Relaxed structures: Fm-3m NaF(100) on F-43m AlAs(110)

9 cells of NaF(100) on 4 of AlAs(110), with [01-2] along [1-1-1]; the film is strained by +1.8% and −4.0% in the plane and +0.6% along its normal. The learned potential PET-MAD placed the film on the substrate, for up to three pairs of terminations. DFT then relaxed up to 6 Å on each side of the interface, with the rest of the substrate held and the rest of the film rigid, and the same atoms of each slab alone.

The interface (36 Al, 36 As, 72 F and 72 Na atoms), relaxed in r2SCAN+rVV10:
216
Lattice="8.0146 5.6672 0 -8.0146 5.6672 0 0 0 50.4" pbc="T T F"
As -2.008 4.08 7.544
As 2 4.08 7.544
As -2.008 9.747 7.544
As 2 9.747 7.544
Al -4.011 5.238 8.224
Al -0.003 5.238 8.224
Al 4.004 5.238 8.224
Al -0.003 10.905 8.224
Al -2.003 2.849 9.666
Al 2.004 2.849 9.666
Al -2.003 8.516 9.666
Al 2.004 8.516 9.666
As -0.001 1.425 9.78
As -4.008 7.093 9.78
As -0.001 7.093 9.78
As 4.007 7.093 9.78
As -2.003 4.222 11.743
As 2.005 4.222 11.743
As -2.003 9.889 11.743
As 2.004 9.889 11.743
Al -4.006 5.653 11.783
Al 0.002 5.652 11.783
Al 4.009 5.652 11.783
Al 0.001 11.32 11.783
As 0 1.417 13.765
Al -2.004 2.834 13.765
Al 2.004 2.834 13.765
As -4.007 7.084 13.765
As 0 7.084 13.765
As 4.007 7.084 13.765
Al -2.004 8.501 13.765
Al 2.004 8.501 13.765
Al 0 0 15.769
As -6.011 4.25 15.769
As -2.004 4.25 15.769
As 2.004 4.25 15.769
As 6.011 4.25 15.769
Al -4.007 5.667 15.769
Al 0 5.667 15.769
Al 4.007 5.667 15.769
As 0 1.417 17.773
Al -2.004 2.834 17.773
Al 2.004 2.834 17.773
As -4.007 7.084 17.773
As 0 7.084 17.773
As 4.007 7.084 17.773
Al -2.004 8.501 17.773
Al 2.004 8.501 17.773
Al -4.012 5.651 19.743
Al 0.004 11.324 19.746
As -2.004 4.245 19.774
As 2 4.256 19.768
Al -0.001 5.678 19.8
Al 4.009 5.663 19.782
As -1.996 9.904 19.785
As 1.999 9.887 19.798
As 0.007 1.477 21.726
As -4.018 7.137 21.72
Al -2.043 2.841 21.794
Al 2.007 2.91 21.822
As 4.005 7.054 21.808
Al -1.981 8.508 21.82
Al 1.991 8.454 21.817
As -0.015 7.041 21.865
Al -3.997 5.276 23.226
Al 0.005 10.95 23.232
Al 4.037 5.525 23.736
Al 0.018 5.428 23.757
As -2.041 4.082 23.885
As 2.044 4.088 23.918
As -1.97 9.785 23.898
As 2.007 9.8 23.884
F 4.133 6.416 25.281
F 0.021 6.102 25.422
Na -3.919 3.005 26.248
Na -0.332 8.158 26.315
Na 2.273 6.03 26.534
Na 0.732 3.373 26.619
Na -1.036 1.031 26.716
Na -2.102 5.365 26.684
Na -4.7 7.322 26.728
F 1.128 1.266 26.819
Na 5.12 4.006 26.751
Na -6.481 4.743 26.817
F -4.281 5.117 26.815
F -2.445 7.539 26.833
F 1.908 8.15 26.848
F -1.542 3.163 26.892
F -0.738 10.228 26.929
F 2.917 3.94 26.97
F 0.625 3.558 29.033
F 2.398 6.032 29.027
F -1.193 0.988 29.069
Na 1.078 1.31 29.077
F -3.819 2.839 29.069
Na -1.61 3.194 29.081
Na 2.859 3.823 29.133
F 5.084 4.183 29.081
F -6.481 4.776 29.125
Na -4.244 5.067 29.054
F -1.988 5.399 29.053
F -4.7 7.293 29.1
Na -2.468 7.603 29.066
F -0.251 7.891 29.097
Na 1.967 8.242 29.055
Na -0.688 10.105 29.119
Na 0.194 5.739 29.212
Na 4.61 6.352 29.208
Na -1.147 0.994 31.39
F 1.073 1.317 31.386
Na -3.824 2.891 31.388
F -1.594 3.198 31.388
Na 0.628 3.506 31.388
F 2.855 3.836 31.4
Na 5.089 4.132 31.398
Na -6.482 4.773 31.388
F -4.255 5.084 31.388
Na -2.044 5.404 31.385
F 0.19 5.713 31.426
Na 2.41 6.037 31.405
F 4.633 6.343 31.424
Na -4.709 7.283 31.38
F -2.479 7.605 31.389
Na -0.256 7.93 31.397
F 1.971 8.227 31.392
F -0.705 10.129 31.406
F -1.148 0.994 33.694
Na 1.078 1.309 33.694
F -3.82 2.884 33.694
Na -1.594 3.198 33.694
F 0.633 3.513 33.694
Na 2.859 3.828 33.694
F 5.085 4.143 33.694
F -6.491 4.772 33.694
Na -4.265 5.087 33.694
F -2.039 5.402 33.694
Na 0.187 5.717 33.694
F 2.414 6.032 33.694
Na 4.64 6.347 33.694
F -4.71 7.291 33.694
Na -2.484 7.606 33.694
F -0.258 7.921 33.694
Na 1.968 8.236 33.694
Na -0.703 10.125 33.694
Na -1.148 0.994 35.98
F 1.078 1.309 35.98
Na -3.82 2.884 35.98
F -1.594 3.198 35.98
Na 0.633 3.513 35.98
F 2.859 3.828 35.98
Na 5.085 4.143 35.98
Na -6.491 4.772 35.98
F -4.265 5.087 35.98
Na -2.039 5.402 35.98
F 0.187 5.717 35.98
Na 2.414 6.032 35.98
F 4.64 6.347 35.98
Na -4.71 7.291 35.98
F -2.484 7.606 35.98
Na -0.258 7.921 35.98
F 1.968 8.236 35.98
F -0.703 10.125 35.98
F -1.148 0.994 38.266
Na 1.078 1.309 38.266
F -3.82 2.884 38.266
Na -1.594 3.198 38.266
F 0.633 3.513 38.266
Na 2.859 3.828 38.266
F 5.085 4.143 38.266
F -6.491 4.772 38.266
Na -4.265 5.087 38.266
F -2.039 5.402 38.266
Na 0.187 5.717 38.266
F 2.414 6.032 38.266
Na 4.64 6.347 38.266
F -4.71 7.291 38.266
Na -2.484 7.606 38.266
F -0.258 7.921 38.266
Na 1.968 8.236 38.266
Na -0.703 10.125 38.266
Na -1.143 0.999 40.567
F 1.085 1.314 40.56
Na -3.814 2.888 40.567
F -1.587 3.203 40.56
Na 0.639 3.517 40.567
F 2.866 3.833 40.56
Na 5.091 4.147 40.567
Na -6.486 4.777 40.567
F -4.258 5.092 40.56
Na -2.033 5.406 40.567
F 0.194 5.721 40.56
Na 2.42 6.036 40.567
F 4.647 6.351 40.56
Na -4.705 7.295 40.567
F -2.477 7.611 40.56
Na -0.252 7.925 40.567
F 1.975 8.24 40.56
F -0.696 10.129 40.56
Na 1.078 1.307 42.849
Na -1.593 3.197 42.849
Na 2.859 3.826 42.849
Na -4.265 5.086 42.849
Na 0.188 5.715 42.849
Na 4.64 6.345 42.849
Na -2.484 7.604 42.849
Na 1.969 8.234 42.849
Na -0.703 10.123 42.849
F -1.147 0.993 42.885
F -3.819 2.882 42.885
F 0.634 3.512 42.885
F 5.086 4.142 42.885
F -6.49 4.771 42.885
F -2.038 5.401 42.885
F 2.415 6.031 42.885
F -4.709 7.29 42.885
F -0.257 7.92 42.885

The strained slab of Fm-3m NaF(100) alone (72 F and 72 Na atoms), relaxed in r2SCAN+rVV10:
144
Lattice="8.0146 5.6672 0 -8.0146 5.6672 0 0 0 30.24" pbc="T T F"
Na -1.151 0.99 7.098
F 1.075 1.304 7.082
Na -3.822 2.879 7.099
F -1.596 3.193 7.082
Na 0.63 3.508 7.098
F 2.856 3.823 7.081
Na 5.082 4.138 7.097
Na -6.495 4.767 7.097
F -4.268 5.082 7.081
Na -2.041 5.397 7.098
F 0.185 5.712 7.081
Na 2.411 6.028 7.098
F 4.638 6.342 7.082
Na -4.713 7.287 7.098
F -2.487 7.601 7.081
Na -0.261 7.916 7.097
F 1.966 8.231 7.081
F -0.706 10.12 7.08
F -1.151 0.99 9.39
Na 1.075 1.305 9.386
F -3.822 2.88 9.39
Na -1.596 3.193 9.386
F 0.63 3.509 9.39
Na 2.855 3.824 9.386
F 5.082 4.139 9.389
F -6.494 4.769 9.389
Na -4.269 5.084 9.386
F -2.042 5.398 9.39
Na 0.184 5.714 9.386
F 2.411 6.029 9.39
Na 4.637 6.343 9.386
F -4.713 7.288 9.39
Na -2.487 7.602 9.387
F -0.261 7.918 9.389
Na 1.965 8.232 9.386
Na -0.707 10.123 9.384
Na -1.151 0.991 11.689
F 1.076 1.307 11.687
Na -3.822 2.881 11.688
F -1.595 3.195 11.687
Na 0.631 3.511 11.688
F 2.857 3.826 11.687
Na 5.084 4.14 11.688
Na -6.494 4.77 11.687
F -4.267 5.085 11.687
Na -2.041 5.399 11.688
F 0.186 5.715 11.687
Na 2.412 6.03 11.687
F 4.638 6.344 11.687
Na -4.713 7.289 11.688
F -2.486 7.603 11.688
Na -0.259 7.919 11.688
F 1.967 8.234 11.687
F -0.705 10.122 11.687
F -1.15 0.993 13.985
Na 1.077 1.308 13.985
F -3.821 2.882 13.985
Na -1.595 3.197 13.985
F 0.631 3.512 13.985
Na 2.858 3.827 13.985
F 5.084 4.141 13.985
F -6.493 4.771 13.985
Na -4.266 5.086 13.985
F -2.04 5.401 13.985
Na 0.186 5.716 13.985
F 2.412 6.03 13.985
Na 4.639 6.345 13.985
F -4.712 7.29 13.985
Na -2.485 7.605 13.985
F -0.259 7.92 13.985
Na 1.967 8.234 13.985
Na -0.704 10.123 13.985
Na -1.15 0.993 16.271
F 1.077 1.308 16.271
Na -3.821 2.882 16.271
F -1.595 3.197 16.271
Na 0.631 3.512 16.271
F 2.858 3.827 16.271
Na 5.084 4.141 16.271
Na -6.493 4.771 16.271
F -4.266 5.086 16.271
Na -2.04 5.401 16.271
F 0.186 5.716 16.271
Na 2.412 6.03 16.271
F 4.639 6.345 16.271
Na -4.712 7.29 16.271
F -2.485 7.605 16.271
Na -0.259 7.92 16.271
F 1.967 8.234 16.271
F -0.704 10.123 16.271
F -1.15 0.993 18.557
Na 1.077 1.308 18.557
F -3.821 2.882 18.557
Na -1.595 3.197 18.557
F 0.631 3.512 18.557
Na 2.858 3.827 18.557
F 5.084 4.141 18.557
F -6.493 4.771 18.557
Na -4.266 5.086 18.557
F -2.04 5.401 18.557
Na 0.186 5.716 18.557
F 2.412 6.03 18.557
Na 4.639 6.345 18.557
F -4.712 7.29 18.557
Na -2.485 7.605 18.557
F -0.259 7.92 18.557
Na 1.967 8.234 18.557
Na -0.704 10.123 18.557
Na -1.144 0.997 20.858
F 1.084 1.312 20.851
Na -3.815 2.886 20.858
F -1.588 3.201 20.851
Na 0.637 3.516 20.858
F 2.865 3.831 20.851
Na 5.09 4.146 20.858
Na -6.487 4.775 20.858
F -4.26 5.09 20.851
Na -2.034 5.405 20.858
F 0.193 5.72 20.851
Na 2.418 6.035 20.858
F 4.646 6.35 20.851
Na -4.706 7.294 20.858
F -2.479 7.609 20.851
Na -0.253 7.924 20.858
F 1.974 8.239 20.851
F -0.697 10.128 20.851
Na 1.077 1.306 23.139
Na -1.595 3.195 23.139
Na 2.858 3.825 23.139
Na -4.266 5.084 23.139
Na 0.186 5.714 23.139
Na 4.639 6.343 23.139
Na -2.485 7.603 23.139
Na 1.967 8.233 23.139
Na -0.704 10.122 23.139
F -1.149 0.992 23.176
F -3.82 2.881 23.176
F 0.632 3.51 23.176
F 5.085 4.14 23.176
F -6.492 4.77 23.176
F -2.039 5.4 23.176
F 2.413 6.029 23.176
F -4.711 7.289 23.176
F -0.258 7.918 23.176
